Relaxed structures from a DFT study of these cases:
- MoO2Cl2 adsorbed on a full inhibitor layer of 1,2-ethanedithiol (bound by ethanedithiol + NH2* → C2H5S2* + NH3; 3.4 per nm²) on amorphous Si3N4 with 4.3 NH2 and 4.3 NH per nm²
- the reaction [C2H4S2]H* + MoO2Cl2 → [C2H4S2]MoO2Cl* + HCl at a full inhibitor layer of 1,2-ethanedithiol (bound by ethanedithiol + NH2* → C2H5S2* + NH3; 3.4 per nm²) on amorphous Si3N4 with 4.3 NH2 and 4.3 NH per nm²
- the reaction N-H* + MoO2Cl2 → N-MoO2Cl* + HCl at a full inhibitor layer of 1,2-ethanedithiol (bound by ethanedithiol + NH2* → C2H5S2* + NH3; 3.4 per nm²) on amorphous Si3N4 with 4.3 NH2 and 4.3 NH per nm²
- MoO2Cl2 adsorbed on a full inhibitor layer of 1,2-ethanedithiol (bound by ethanedithiol + NH2* → C2H5S2* + NH3; 3.4 per nm²), less one molecule per cell, on amorphous Si3N4 with 4.3 NH2 and 4.3 NH per nm²
- the reaction [C2H4S2]H* + MoO2Cl2 → [C2H4S2]MoO2Cl* + HCl at a full inhibitor layer of 1,2-ethanedithiol (bound by ethanedithiol + NH2* → C2H5S2* + NH3; 3.4 per nm²), less one molecule per cell, on amorphous Si3N4 with 4.3 NH2 and 4.3 NH per nm²
- the reaction N-H* + MoO2Cl2 → N-MoO2Cl* + HCl at a full inhibitor layer of 1,2-ethanedithiol (bound by ethanedithiol + NH2* → C2H5S2* + NH3; 3.4 per nm²), less one molecule per cell, on amorphous Si3N4 with 4.3 NH2 and 4.3 NH per nm²

They can include metastable forms and reference structures, such as a clean host or a free molecule. Learned potentials proposed many of the starting structures, and made any amorphous part.

A slab (C8ClH39MoN42O2S8Si31), relaxed in r2SCAN+rVV10 with the first 39 atoms held:
132
Lattice="10.7284 0 0 0.5929 10.8538 0 0 0 27.5" pbc="T T F"
H 2.188 4.547 6
H 5.754 2.33 6.18
H 10.494 4.261 6.169
H 3.997 7.335 6.398
H 6.981 8.052 6.417
H 3.483 2.948 6.589
H 6.258 10.457 6.727
H 5.228 4.859 6.786
Si 1.007 4.577 6.898
H 1.956 8.568 7.009
H 10.335 1.802 7.178
N 3.734 6.919 7.282
Si 5.192 1.868 7.478
N 3.711 2.662 7.536
N 8.811 6.255 7.483
H 2.967 10.382 7.474
N 5.474 0.144 7.553
H 8.732 0.884 7.605
H 11.187 8.916 7.608
N 0.959 6.191 7.706
Si 7.428 7.49 7.714
N 8.138 0.096 7.828
Si 4.791 5.75 7.882
Si 2.231 7.385 7.867
N 10.335 8.554 8.019
N 1.193 3.546 8.275
Si 10.277 6.88 8.401
N 3.258 10.443 8.433
Si 10.619 2.415 8.501
N 6.178 6.616 8.522
Si 6.697 0.455 8.707
N 6.376 2.136 8.839
Si 2.889 3.427 8.774
Si 9.291 9.658 8.783
Si 8.696 4.95 8.914
N 7.897 8.588 8.904
N 9.094 3.269 8.985
N 3.942 4.813 9.137
N 2.371 7.853 9.543
Si 2.254 0.798 9.614
N 0.538 1.153 9.576
Si 3.477 9.262 9.639
N 9.796 5.955 9.776
Si 7.487 3.032 9.852
N 7.274 4.742 9.894
N 3.081 2.262 9.994
N 4.98 8.655 10.042
Si 6.643 8.915 10.041
Si 6.424 6.203 10.219
N 7.103 10.529 10.344
N 9.645 10.537 10.314
Si 3.936 5.086 10.82
N 3.4 10.565 10.812
Si 10.52 0.287 10.916
Si 1.972 7.064 11.093
N 7.029 7.592 11.103
N 5.008 6.284 11.232
N 2.314 5.338 11.267
Si 10.036 5.765 11.437
N 7.753 2.473 11.494
Si 8.427 10.313 11.506
Si 3.664 2.449 11.609
N 4.662 3.787 11.615
Si 4.709 7.936 11.64
N 0.958 9.704 11.624
N 11.105 7.077 11.676
N 10.531 4.125 11.802
N 3.032 7.987 12.139
N 4.735 1.245 12.2
N 10.483 1.382 12.3
Si 9.423 2.802 12.308
N 8.958 8.837 12.332
Si 4.358 10.692 12.252
Si 1.441 4.269 12.354
Si 10.635 8.564 12.394
H 5.018 4.062 12.528
N 8.748 6.029 12.525
Si 6.441 1.708 12.564
N 2.233 2.721 12.57
Si 7.909 7.49 12.561
N 5.251 9.267 12.654
Si 2.124 9.342 12.85
N 7.381 0.337 12.897
H 8.579 5.261 13.176
Si 1.285 1.426 13.263
N 2.93 10.817 13.335
H 5.208 9.068 13.653
H 3.701 5.79 13.781
H 7.971 10.672 13.771
N 9.003 3.376 13.864
N 0.847 8.743 13.858
S 1.394 5.254 14.273
S 6.127 2.819 14.422
H 9.809 3.61 14.439
S 6.793 7.498 14.402
H 8.363 2.857 14.452
H 1.008 7.97 14.495
H 9.262 0.82 14.617
H 3.879 1.921 14.563
H 3.526 4.2 14.555
C 3.198 5.241 14.582
H 7.484 5.21 14.878
H 5.95 10.729 15.009
C 4.728 1.959 15.242
H 9.603 6.553 15.219
H 9.755 9.224 15.242
S 1.001 2.027 15.289
C 7.489 6.145 15.435
H 1.171 10.499 15.586
H 3.439 10.613 15.578
C 9.403 0.644 15.681
C 5.063 0.581 15.787
C 3.569 5.827 15.926
S 3.516 7.671 15.907
C 0.153 0.562 15.996
C 8.859 6.441 16.012
H 4.461 2.627 16.065
S 9.082 9.994 16.117
H 8.933 1.464 16.227
H 4.593 5.536 16.161
H 6.76 6.05 16.244
H 5.869 0.614 16.519
H 8.852 7.351 16.611
H 2.915 5.468 16.721
S 4.2 10.783 16.685
S 9.471 5.06 17.032
H 0.347 0.588 17.07
H 8.575 5.208 18.024
Mo 4.531 8.264 17.961
Cl 6.568 9.251 18.337
O 4.868 6.66 18.377
O 3.367 8.829 19.039

A slab (C6Cl2H37MoN43O2S6Si31), relaxed in r2SCAN+rVV10 with the first 39 atoms held:
128
Lattice="10.7284 0 0 0.5929 10.8538 0 0 0 25" pbc="T T F"
H 2.188 4.547 6
H 5.754 2.33 6.18
H 10.494 4.261 6.169
H 3.997 7.335 6.398
H 6.981 8.052 6.418
H 3.483 2.948 6.589
H 6.258 10.457 6.727
H 5.228 4.859 6.786
Si 1.007 4.577 6.898
H 1.956 8.568 7.009
H 10.335 1.802 7.179
N 3.734 6.919 7.282
Si 5.192 1.868 7.478
N 3.711 2.662 7.536
N 8.811 6.255 7.483
H 2.967 10.382 7.474
N 5.474 0.144 7.553
H 8.732 0.884 7.606
H 11.187 8.916 7.608
N 0.959 6.191 7.706
Si 7.428 7.49 7.714
N 8.138 0.096 7.828
Si 4.791 5.75 7.882
Si 2.231 7.385 7.867
N 10.335 8.554 8.019
N 1.193 3.546 8.275
Si 10.277 6.88 8.401
N 3.258 10.443 8.433
Si 10.619 2.415 8.501
N 6.178 6.616 8.522
Si 6.697 0.455 8.707
N 6.376 2.136 8.839
Si 2.889 3.427 8.774
Si 9.291 9.658 8.783
Si 8.696 4.95 8.914
N 7.897 8.588 8.904
N 9.094 3.269 8.985
N 3.942 4.813 9.137
N 2.371 7.853 9.543
Si 2.26 0.8 9.617
N 0.538 1.147 9.568
Si 3.479 9.263 9.641
Si 7.501 3.027 9.839
N 9.801 5.95 9.774
N 7.273 4.738 9.893
N 3.068 2.27 10.01
N 4.979 8.652 10.036
Si 6.641 8.916 10.037
Si 6.42 6.197 10.213
N 7.098 10.531 10.34
N 9.641 10.526 10.316
Si 3.923 5.089 10.825
N 3.409 10.57 10.821
Si 10.519 0.274 10.896
Si 1.97 7.066 11.096
N 7.029 7.586 11.091
N 5.004 6.283 11.224
N 2.303 5.338 11.295
Si 10.04 5.763 11.433
N 7.8 2.458 11.459
Si 8.415 10.333 11.51
Si 3.655 2.444 11.637
N 4.623 3.793 11.621
Si 4.718 7.934 11.639
N 0.968 9.703 11.613
N 11.099 7.085 11.666
N 10.517 4.118 11.802
N 3.041 7.985 12.141
N 4.744 1.264 12.241
N 10.479 1.365 12.283
Si 9.426 2.787 12.281
N 8.944 8.85 12.341
Si 4.395 10.697 12.251
Si 1.428 4.253 12.371
Si 10.625 8.571 12.385
H 5.1 4.021 12.489
N 8.753 6.04 12.517
Si 7.898 7.496 12.547
Si 6.463 1.771 12.552
N 2.196 2.691 12.59
N 5.282 9.27 12.625
Si 2.133 9.335 12.839
N 7.386 0.379 12.9
Si 1.268 1.367 13.221
H 8.562 5.291 13.174
N 2.957 10.805 13.351
H 5.378 9.166 13.634
H 7.819 10.651 13.716
N 6.244 2.88 13.818
N 0.848 8.744 13.831
N 9.041 3.275 13.896
H 6.923 3.577 14.071
S 1.182 5.147 14.307
S 6.718 7.406 14.34
H 9.833 3.641 14.419
H 3.146 6.547 14.413
H 9.36 0.696 14.515
H 8.535 2.629 14.485
H 5.465 2.797 14.456
H 0.959 8.013 14.518
H 3.583 4.834 14.553
C 2.872 5.596 14.876
H 9.711 6.963 14.988
H 7.837 5.357 15.063
C 9.9 0.518 15.444
S 0.715 1.523 15.361
Cl 3.577 2.403 15.542
C 7.703 6.359 15.474
H 10.761 10.318 15.472
O 4.956 10.261 15.571
H 6.865 0.955 15.808
C 9.036 6.972 15.846
Mo 3.009 0.217 16.198
H 8.921 8.002 16.184
H 7.053 6.263 16.344
C 2.832 5.7 16.389
H 4.466 7.418 16.627
Cl 2.151 9.303 16.557
S 7.464 0.129 16.687
C 9.099 0.937 16.664
H 8.972 2.019 16.73
H 2.075 6.413 16.717
H 2.586 4.734 16.83
S 9.893 5.979 17.109
S 4.433 6.16 17.106
H 9.597 0.615 17.58
O 3.328 0.499 17.816
H 9.092 6.323 18.132

A slab (C6Cl2H37MoN43O2S6Si31), relaxed in r2SCAN+rVV10 with the first 39 atoms held:
128
Lattice="10.7284 0 0 0.5929 10.8538 0 0 0 25" pbc="T T F"
H 2.188 4.547 6
H 5.754 2.33 6.18
H 10.494 4.261 6.169
H 3.997 7.335 6.398
H 6.981 8.052 6.418
H 3.483 2.948 6.589
H 6.258 10.457 6.727
H 5.228 4.859 6.786
Si 1.007 4.577 6.898
H 1.956 8.568 7.009
H 10.335 1.802 7.179
N 3.734 6.919 7.282
Si 5.192 1.868 7.478
N 3.711 2.662 7.536
N 8.811 6.255 7.483
H 2.967 10.382 7.474
N 5.474 0.144 7.553
H 8.732 0.884 7.606
H 11.187 8.916 7.608
N 0.959 6.191 7.706
Si 7.428 7.49 7.714
N 8.138 0.096 7.828
Si 4.791 5.75 7.882
Si 2.231 7.385 7.867
N 10.335 8.554 8.019
N 1.193 3.546 8.275
Si 10.277 6.88 8.401
N 3.258 10.443 8.433
Si 10.619 2.415 8.501
N 6.178 6.616 8.522
Si 6.697 0.455 8.707
N 6.376 2.136 8.839
Si 2.889 3.427 8.774
Si 9.291 9.658 8.783
Si 8.696 4.95 8.914
N 7.897 8.588 8.904
N 9.094 3.269 8.985
N 3.942 4.813 9.137
N 2.371 7.853 9.543
Si 2.264 0.799 9.616
N 0.544 1.144 9.562
Si 3.483 9.263 9.637
Si 7.493 3.03 9.84
N 9.798 5.959 9.78
N 7.273 4.742 9.894
N 3.083 2.271 10.003
N 4.981 8.642 10.031
Si 6.641 8.919 10.043
Si 6.419 6.2 10.215
N 7.108 10.53 10.346
N 9.65 10.523 10.315
Si 3.912 5.101 10.813
N 3.422 10.566 10.807
Si 10.53 0.277 10.906
Si 1.96 7.073 11.105
N 7.031 7.587 11.098
N 5.003 6.284 11.235
N 2.291 5.339 11.272
Si 10.031 5.763 11.44
N 7.762 2.468 11.469
Si 8.435 10.323 11.511
Si 3.646 2.452 11.633
N 4.636 3.804 11.626
Si 4.706 7.942 11.64
N 0.959 9.691 11.623
N 11.097 7.074 11.718
N 10.502 4.124 11.808
N 3.036 7.99 12.147
N 4.742 1.268 12.211
N 10.492 1.373 12.269
Si 9.432 2.764 12.293
Si 4.372 10.705 12.262
Si 1.421 4.244 12.352
Si 10.635 8.575 12.432
N 8.949 8.84 12.362
Si 6.448 1.715 12.53
H 4.993 4.177 12.493
N 8.739 6.028 12.526
N 2.203 2.702 12.574
Si 7.898 7.493 12.552
N 5.281 9.282 12.616
Si 2.133 9.354 12.849
N 7.419 0.378 12.898
H 8.493 5.272 13.153
Si 1.277 1.38 13.29
N 2.942 10.818 13.313
H 5.489 9.192 13.608
H 7.87 10.67 13.729
N 9.019 3.217 13.911
N 0.87 8.771 13.879
N 6.225 2.659 14.039
H 5.445 3.306 14.002
H 7.073 3.194 14.26
S 1.315 5.159 14.3
H 9.751 3.767 14.357
H 3.352 3.917 14.408
S 6.745 7.382 14.383
H 3.663 5.686 14.483
H 1.009 8.013 14.537
H 8.847 2.446 14.554
C 3.039 4.863 14.849
H 9.797 6.966 14.769
O 3.956 1.869 15.205
O 5.893 0.014 15.284
S 0.689 1.769 15.303
H 7.933 5.45 15.309
C 7.858 6.509 15.569
C 9.236 7.128 15.69
H 2.528 10.579 15.689
Mo 5.453 1.515 15.925
H 9.183 8.202 15.875
H 5.445 5.224 16.069
C 1.385 0.413 16.329
C 3.122 4.749 16.356
H 10.9 10.086 16.358
H 7.324 6.583 16.518
Cl 7.535 2.389 16.74
H 2.51 3.916 16.706
S 4.824 4.353 16.89
H 2.795 5.66 16.858
H 2.085 0.867 17.03
S 10.228 6.312 16.979
C 0.837 10.587 17.061
H 1.726 8.411 17.459
H 10.38 0.462 17.617
H 9.708 6.989 18.017
Cl 4.782 1.035 18.056
S 1.439 9.408 18.311

A slab (C6Cl2H37MoN43O2S6Si31), relaxed in r2SCAN+rVV10 with the first 39 atoms held:
128
Lattice="10.7284 0 0 0.5929 10.8538 0 0 0 25" pbc="T T F"
H 2.188 4.547 6
H 5.754 2.33 6.18
H 10.494 4.261 6.169
H 3.997 7.335 6.398
H 6.981 8.052 6.418
H 3.483 2.948 6.589
H 6.258 10.457 6.727
H 5.228 4.859 6.786
Si 1.007 4.577 6.898
H 1.956 8.568 7.009
H 10.335 1.802 7.179
N 3.734 6.919 7.282
Si 5.192 1.868 7.478
N 3.711 2.662 7.536
N 8.811 6.255 7.483
H 2.967 10.382 7.474
N 5.474 0.144 7.553
H 8.732 0.884 7.606
H 11.187 8.916 7.608
N 0.959 6.191 7.706
Si 7.428 7.49 7.714
N 8.138 0.096 7.828
Si 4.791 5.75 7.882
Si 2.231 7.385 7.867
N 10.335 8.554 8.019
N 1.193 3.546 8.275
Si 10.277 6.88 8.401
N 3.258 10.443 8.433
Si 10.619 2.415 8.501
N 6.178 6.616 8.522
Si 6.697 0.455 8.707
N 6.376 2.136 8.839
Si 2.889 3.427 8.774
Si 9.291 9.658 8.783
Si 8.696 4.95 8.914
N 7.897 8.588 8.904
N 9.094 3.269 8.985
N 3.942 4.813 9.137
N 2.371 7.853 9.543
Si 2.258 0.799 9.616
N 0.537 1.142 9.563
Si 3.48 9.262 9.641
Si 7.501 3.029 9.835
N 9.799 5.951 9.775
N 7.274 4.739 9.892
N 3.067 2.266 10.005
N 4.981 8.653 10.042
Si 6.643 8.915 10.04
Si 6.422 6.197 10.216
N 7.099 10.53 10.341
N 9.641 10.528 10.315
Si 3.925 5.087 10.827
N 3.409 10.569 10.82
Si 10.52 0.272 10.893
Si 1.969 7.062 11.095
N 7.031 7.587 11.098
N 5.007 6.281 11.229
N 2.302 5.335 11.294
Si 10.036 5.762 11.434
N 7.803 2.46 11.451
Si 8.416 10.34 11.512
Si 3.653 2.441 11.631
N 4.618 3.788 11.614
Si 4.719 7.931 11.643
N 0.969 9.7 11.611
N 11.098 7.081 11.668
N 10.514 4.117 11.805
N 3.041 7.98 12.142
N 4.744 1.26 12.231
N 10.482 1.361 12.279
Si 9.425 2.78 12.275
N 8.949 8.858 12.339
Si 4.397 10.695 12.251
Si 1.429 4.247 12.368
Si 10.626 8.57 12.382
Si 6.46 1.779 12.543
H 5.106 3.988 12.487
N 8.748 6.04 12.521
N 2.196 2.686 12.591
Si 7.906 7.506 12.555
N 5.279 9.265 12.638
Si 2.134 9.33 12.837
N 7.386 0.392 12.894
Si 1.269 1.36 13.221
H 8.566 5.29 13.177
N 2.958 10.797 13.352
H 5.319 9.15 13.65
H 7.84 10.71 13.745
N 6.216 2.941 13.762
N 0.848 8.739 13.829
N 9.037 3.252 13.893
H 6.978 3.531 14.054
S 1.181 5.136 14.308
H 9.816 3.633 14.425
S 6.804 7.496 14.41
H 9.367 0.672 14.464
H 8.549 2.587 14.478
H 5.563 2.733 14.504
H 3.151 6.519 14.468
H 0.962 7.992 14.501
H 3.578 4.8 14.593
H 7.672 5.264 14.87
C 2.864 5.562 14.911
H 9.683 6.723 15.156
C 9.874 0.508 15.414
S 0.699 1.498 15.364
C 7.603 6.199 15.425
Cl 3.595 2.295 15.536
H 10.733 10.308 15.468
O 4.858 10.098 15.645
C 8.96 6.597 15.965
Mo 2.957 0.15 16.237
H 6.884 6.039 16.23
C 2.791 5.648 16.424
H 8.176 9.888 16.396
S 7.31 0.35 16.452
H 8.909 7.53 16.528
C 9.029 0.947 16.595
H 8.935 2.035 16.642
Cl 2.03 9.294 16.63
H 1.999 6.327 16.744
H 4.343 7.435 16.714
H 2.576 4.668 16.851
S 9.672 5.287 17.018
S 4.356 6.172 17.179
H 9.464 0.618 17.541
O 3.282 0.446 17.852
H 8.767 5.392 18.008

A slab (C6H37N43S6Si31), relaxed in r2SCAN+rVV10 with the first 39 atoms held:
123
Lattice="10.7284 0 0 0.5929 10.8538 0 0 0 25" pbc="T T F"
H 2.188 4.547 6
H 5.754 2.33 6.18
H 10.494 4.261 6.169
H 3.997 7.335 6.398
H 6.981 8.052 6.418
H 3.483 2.948 6.589
H 6.258 10.457 6.727
H 5.228 4.859 6.786
Si 1.007 4.577 6.898
H 1.956 8.568 7.009
H 10.335 1.802 7.179
N 3.734 6.919 7.282
Si 5.192 1.868 7.478
N 3.711 2.662 7.536
N 8.811 6.255 7.483
H 2.967 10.382 7.474
N 5.474 0.144 7.553
H 8.732 0.884 7.606
H 11.187 8.916 7.608
N 0.959 6.191 7.706
Si 7.428 7.49 7.714
N 8.138 0.096 7.828
Si 4.791 5.75 7.882
Si 2.231 7.385 7.867
N 10.335 8.554 8.019
N 1.193 3.546 8.275
Si 10.277 6.88 8.401
N 3.258 10.443 8.433
Si 10.619 2.415 8.501
N 6.178 6.616 8.522
Si 6.697 0.455 8.707
N 6.376 2.136 8.839
Si 2.889 3.427 8.774
Si 9.291 9.658 8.783
Si 8.696 4.95 8.914
N 7.897 8.588 8.904
N 9.094 3.269 8.985
N 3.942 4.813 9.137
N 2.371 7.853 9.543
Si 2.258 0.797 9.614
N 0.538 1.145 9.566
Si 3.484 9.261 9.632
Si 7.497 3.027 9.844
N 9.799 5.957 9.782
N 7.275 4.74 9.897
N 3.069 2.267 10.005
N 4.983 8.643 10.028
Si 6.643 8.916 10.04
Si 6.422 6.198 10.216
N 7.101 10.53 10.343
N 9.643 10.534 10.315
Si 3.923 5.093 10.823
N 3.423 10.563 10.8
Si 10.523 0.28 10.905
Si 1.964 7.069 11.102
N 7.04 7.587 11.096
N 5.008 6.286 11.235
N 2.299 5.339 11.278
Si 10.032 5.765 11.444
N 7.785 2.459 11.468
Si 8.424 10.34 11.509
Si 3.657 2.45 11.626
N 4.636 3.793 11.605
Si 4.7 7.939 11.629
N 0.965 9.697 11.609
N 11.099 7.077 11.709
N 10.512 4.125 11.822
N 3.036 7.989 12.142
N 4.74 1.263 12.23
Si 4.376 10.704 12.245
N 10.487 1.37 12.286
Si 9.422 2.779 12.294
Si 1.431 4.256 12.368
Si 10.642 8.58 12.416
N 8.957 8.858 12.354
H 5.095 4.021 12.482
N 8.744 6.039 12.536
Si 7.912 7.508 12.546
Si 6.449 1.766 12.557
N 2.222 2.712 12.598
N 5.276 9.274 12.614
Si 2.141 9.362 12.835
N 7.388 0.382 12.905
H 8.528 5.282 13.179
Si 1.284 1.392 13.259
N 2.952 10.822 13.304
H 5.373 9.139 13.617
H 7.816 10.634 13.703
N 6.177 2.833 13.859
N 8.986 3.268 13.898
N 0.877 8.78 13.86
H 6.852 3.503 14.192
H 3.721 5.539 14.239
S 1.332 5.181 14.31
H 8.513 2.555 14.442
H 9.815 3.538 14.426
S 6.794 7.488 14.409
H 5.374 2.738 14.461
H 1.018 8.038 14.534
H 3.311 3.855 14.641
H 9.569 0.554 14.691
H 9.877 6.995 14.726
C 3.064 4.899 14.837
S 0.813 1.811 15.303
H 8.008 5.635 15.438
C 10.18 0.605 15.595
C 7.95 6.711 15.614
C 9.328 7.337 15.603
H 9.276 8.425 15.585
H 11.188 10.468 15.768
H 5.504 5.69 15.941
H 7.151 0.534 16.059
C 3.227 5.207 16.31
H 2.966 6.24 16.539
H 7.457 6.873 16.574
H 9.042 2.113 16.68
C 9.361 1.075 16.783
S 4.936 4.866 16.842
H 2.592 4.557 16.913
S 10.35 6.809 17.011
S 7.894 0.027 17.059
H 9.939 1.009 17.706
H 9.763 7.614 17.915

A slab (C6H37N43S6Si31), relaxed in r2SCAN+rVV10 with the first 39 atoms held:
123
Lattice="10.7284 0 0 0.5929 10.8538 0 0 0 25" pbc="T T F"
H 2.188 4.547 6
H 5.754 2.33 6.18
H 10.494 4.261 6.169
H 3.997 7.335 6.398
H 6.981 8.052 6.418
H 3.483 2.948 6.589
H 6.258 10.457 6.727
H 5.228 4.859 6.786
Si 1.007 4.577 6.898
H 1.956 8.568 7.009
H 10.335 1.802 7.179
N 3.734 6.919 7.282
Si 5.192 1.868 7.478
N 3.711 2.662 7.536
N 8.811 6.255 7.483
H 2.967 10.382 7.474
N 5.474 0.144 7.553
H 8.732 0.884 7.606
H 11.187 8.916 7.608
N 0.959 6.191 7.706
Si 7.428 7.49 7.714
N 8.138 0.096 7.828
Si 4.791 5.75 7.882
Si 2.231 7.385 7.867
N 10.335 8.554 8.019
N 1.193 3.546 8.275
Si 10.277 6.88 8.401
N 3.258 10.443 8.433
Si 10.619 2.415 8.501
N 6.178 6.616 8.522
Si 6.697 0.455 8.707
N 6.376 2.136 8.839
Si 2.889 3.427 8.774
Si 9.291 9.658 8.783
Si 8.696 4.95 8.914
N 7.897 8.588 8.904
N 9.094 3.269 8.985
N 3.942 4.813 9.137
N 2.371 7.853 9.543
Si 2.263 0.798 9.614
N 0.542 1.139 9.553
Si 3.487 9.26 9.63
Si 7.5 3.027 9.843
N 9.802 5.951 9.777
N 7.274 4.739 9.896
N 3.065 2.271 10.012
N 4.983 8.637 10.023
Si 6.643 8.918 10.041
Si 6.422 6.198 10.217
N 7.099 10.533 10.343
N 9.643 10.537 10.312
Si 3.925 5.091 10.828
N 3.434 10.563 10.799
Si 10.528 0.276 10.89
Si 1.962 7.073 11.098
N 7.036 7.587 11.097
N 5.008 6.285 11.24
N 2.302 5.343 11.301
Si 10.035 5.765 11.438
N 7.794 2.459 11.466
Si 8.423 10.348 11.51
Si 3.647 2.452 11.64
N 4.627 3.793 11.616
Si 4.702 7.941 11.629
N 0.97 9.695 11.599
N 11.093 7.089 11.682
N 10.507 4.123 11.819
N 3.034 7.987 12.142
Si 4.383 10.701 12.248
N 4.735 1.27 12.253
N 10.497 1.37 12.258
Si 9.434 2.763 12.287
N 8.958 8.865 12.341
Si 1.424 4.253 12.37
Si 10.637 8.585 12.4
H 5.115 4.002 12.486
N 8.745 6.044 12.519
Si 7.917 7.517 12.539
Si 6.454 1.77 12.558
N 2.209 2.713 12.615
N 5.277 9.271 12.611
Si 2.135 9.355 12.829
N 7.386 0.385 12.906
H 8.511 5.311 13.177
Si 1.265 1.369 13.258
N 2.942 10.82 13.289
H 5.461 9.168 13.608
H 7.824 10.649 13.714
N 6.221 2.908 13.811
N 9.07 3.169 13.935
N 0.861 8.78 13.854
H 3.454 5.88 14.121
H 7.036 3.401 14.154
S 1.131 5.239 14.276
H 9.838 3.641 14.404
H 8.793 2.387 14.519
S 6.915 7.49 14.452
H 0.968 8.023 14.516
H 5.564 2.713 14.553
H 3.45 3.519 14.937
C 2.804 5.559 14.941
H 9.29 7.155 14.887
H 3.529 1.376 15.073
S 0.699 1.591 15.327
H 5.555 5.196 15.443
C 8.404 7.225 15.519
C 3.345 4.339 15.647
H 2.706 6.4 15.63
H 8.101 5.091 15.71
H 2.362 10.333 15.688
C 1.892 0.462 16.138
C 3.335 0.939 16.05
H 8.509 8.102 16.156
S 5.025 10.342 16.246
C 8.247 5.964 16.348
H 2.652 4.008 16.422
S 4.919 4.658 16.502
H 10.525 5.305 16.485
H 5.538 0.162 16.609
H 3.561 1.671 16.824
H 7.382 6.045 17.008
H 1.564 0.404 17.177
S 9.664 5.678 17.453

A slab (C6Cl2H37MoN43O2S6Si31), relaxed in r2SCAN+rVV10 with the first 39 atoms held:
128
Lattice="10.7284 0 0 0.5929 10.8538 0 0 0 25" pbc="T T F"
H 2.188 4.547 6
H 5.754 2.33 6.18
H 10.494 4.261 6.169
H 3.997 7.335 6.398
H 6.981 8.052 6.418
H 3.483 2.948 6.589
H 6.258 10.457 6.727
H 5.228 4.859 6.786
Si 1.007 4.577 6.898
H 1.956 8.568 7.009
H 10.335 1.802 7.179
N 3.734 6.919 7.282
Si 5.192 1.868 7.478
N 3.711 2.662 7.536
N 8.811 6.255 7.483
H 2.967 10.382 7.474
N 5.474 0.144 7.553
H 8.732 0.884 7.606
H 11.187 8.916 7.608
N 0.959 6.191 7.706
Si 7.428 7.49 7.714
N 8.138 0.096 7.828
Si 4.791 5.75 7.882
Si 2.231 7.385 7.867
N 10.335 8.554 8.019
N 1.193 3.546 8.275
Si 10.277 6.88 8.401
N 3.258 10.443 8.433
Si 10.619 2.415 8.501
N 6.178 6.616 8.522
Si 6.697 0.455 8.707
N 6.376 2.136 8.839
Si 2.889 3.427 8.774
Si 9.291 9.658 8.783
Si 8.696 4.95 8.914
N 7.897 8.588 8.904
N 9.094 3.269 8.985
N 3.942 4.813 9.137
N 2.371 7.853 9.543
Si 2.26 0.797 9.612
N 0.542 1.149 9.573
Si 3.48 9.262 9.637
Si 7.503 3.029 9.824
N 9.802 5.95 9.778
N 7.272 4.738 9.893
N 3.09 2.263 9.99
N 4.98 8.645 10.033
Si 6.642 8.916 10.045
Si 6.419 6.199 10.218
N 7.105 10.533 10.348
N 9.652 10.537 10.321
Si 3.909 5.1 10.819
N 3.42 10.567 10.801
Si 10.538 0.272 10.923
Si 1.952 7.076 11.106
N 7.036 7.585 11.097
N 5 6.287 11.237
N 2.286 5.341 11.281
N 7.775 2.442 11.441
Si 10.022 5.758 11.442
Si 8.433 10.347 11.514
Si 3.629 2.455 11.617
N 4.631 3.8 11.635
Si 4.689 7.943 11.637
N 0.965 9.682 11.628
N 11.084 7.075 11.704
N 10.482 4.114 11.835
N 3.027 7.986 12.15
N 4.714 1.271 12.224
N 10.492 1.362 12.302
Si 9.414 2.75 12.318
Si 4.351 10.696 12.259
Si 6.415 1.755 12.448
Si 1.409 4.253 12.368
Si 10.623 8.575 12.424
N 8.938 8.869 12.363
N 8.721 6.034 12.509
N 2.198 2.712 12.551
H 4.882 4.132 12.559
Si 7.894 7.511 12.557
N 5.269 9.277 12.623
N 7.353 0.404 12.914
Si 2.122 9.335 12.884
H 8.588 5.337 13.233
Si 1.294 1.403 13.289
N 2.927 10.817 13.306
H 5.372 9.129 13.627
H 7.621 10.608 13.625
H 6.675 3.788 13.707
N 6.347 2.839 13.858
N 8.944 3.096 13.94
N 0.832 8.759 13.874
S 1.286 5.107 14.33
H 3.666 5.558 14.306
H 5.465 2.852 14.362
S 6.825 7.385 14.421
H 9.752 3.454 14.463
H 3.294 3.821 14.55
H 0.922 8.055 14.598
C 3.034 4.842 14.84
H 9.049 6.559 15.022
Mo 7.946 1.972 15.277
H 9.065 9.099 15.33
S 1.053 1.911 15.352
O 8.971 0.648 15.505
H 1.245 10.386 15.489
H 3.261 0.31 15.629
C 8.263 7.098 15.553
Cl 5.97 0.732 15.815
C 1.168 0.246 16.128
C 8.789 8.401 16.123
S 3.416 8.899 16.25
C 3.204 5.002 16.337
H 7.88 6.44 16.335
H 4.753 8.887 16.402
C 3.214 10.719 16.384
O 8.088 2.971 16.643
H 2.995 6.024 16.655
H 8.043 8.892 16.749
S 4.936 4.66 16.808
H 4.814 3.327 16.934
H 2.541 4.333 16.884
H 0.594 0.322 17.051
S 10.335 8.154 17.051
H 2.949 0.191 17.372
H 9.434 3.669 17.615
H 9.899 7.159 17.844
Cl 10.441 4.278 18.174
